Relaxed structures from a DFT study of a free-standing (100) film of 6 cation layers cut from non-polar orthorhombic (Pbcn) ZrO2; indexed on a 5.0 × 5.6 × 5.2 Å cell, bare

They can include metastable forms, forms that only their symmetry keeps from distorting, and reference structures, such as a clean host or a free molecule. Many lattices were held, and may come from another functional. Learned potentials proposed many of the starting structures, and made any amorphous part.

A film (24 O and 12 Zr atoms), relaxed in r2SCAN+rVV10:
36
Lattice="5.183 0 0 0 5.615 0 0 0 28.4" pbc="T T F"
O 0.228 0.5 6.996
O 2.82 5.476 7
Zr 3.911 1.169 8.049
Zr 1.317 4.817 8.055
O 5.163 2.872 8.853
O 2.57 3.117 8.871
O 5.038 0.101 9.439
O 2.446 0.284 9.438
Zr 1.272 1.888 10.252
Zr 3.863 4.113 10.264
O 0.553 3.655 11.25
O 3.137 2.344 11.278
O 0.588 0.884 11.91
O 3.195 5.112 11.904
Zr 3.945 1.34 12.879
Zr 1.323 4.665 12.88
O 5.092 2.763 13.929
O 2.467 3.322 13.956
O 2.516 0.472 14.13
O 5.127 5.54 14.214
Zr 1.338 1.813 15.203
Zr 3.9 4.133 15.241
O 3.175 2.31 16.101
O 0.4 3.534 16.366
O 0.573 0.895 16.836
O 3.034 5.249 16.828
Zr 3.977 1.309 17.782
Zr 1.382 4.5 17.848
O 2.483 2.845 18.494
O 4.878 5.22 18.799
O 4.606 2.017 19.675
O 2.066 5.068 19.797
Zr 3.15 3.342 20.419
Zr 0.473 0.458 20.585
O 1.914 2.046 21.194
O 4.504 4.719 21.404

A film (24 O and 12 Zr atoms), relaxed in r2SCAN+rVV10:
36
Lattice="5.183 0 0 0 5.615 0 0 0 28.3" pbc="T T F"
O 2.922 0.661 7.022
O 2.488 3.468 7.021
Zr 3.602 2.257 8.059
Zr 1.807 5.064 8.06
O 0.151 0.685 8.808
O 0.076 3.493 8.808
O 2.672 1.02 9.509
O 2.739 3.828 9.508
Zr 1.132 2.289 10.264
Zr 4.279 5.097 10.264
O 4.966 1.233 11.333
O 0.445 4.041 11.333
O 2.352 2.407 11.964
O 3.058 5.215 11.964
Zr 3.749 1.378 13.027
Zr 1.661 4.186 13.027
O 0.079 2.644 13.885
O 0.149 5.452 13.886
O 2.671 0.159 14.415
O 2.74 2.966 14.415
Zr 1.158 1.425 15.274
Zr 4.253 4.233 15.274
O 4.945 0.395 16.337
O 0.467 3.203 16.336
O 2.374 1.57 16.967
O 3.036 4.378 16.967
Zr 3.724 0.515 18.036
Zr 1.688 3.322 18.036
O 0.081 1.783 18.792
O 0.148 4.59 18.792
O 2.743 2.119 19.492
O 2.668 4.926 19.492
Zr 1.011 0.548 20.241
Zr 4.4 3.355 20.241
O 0.333 2.144 21.279
O 5.078 4.952 21.278
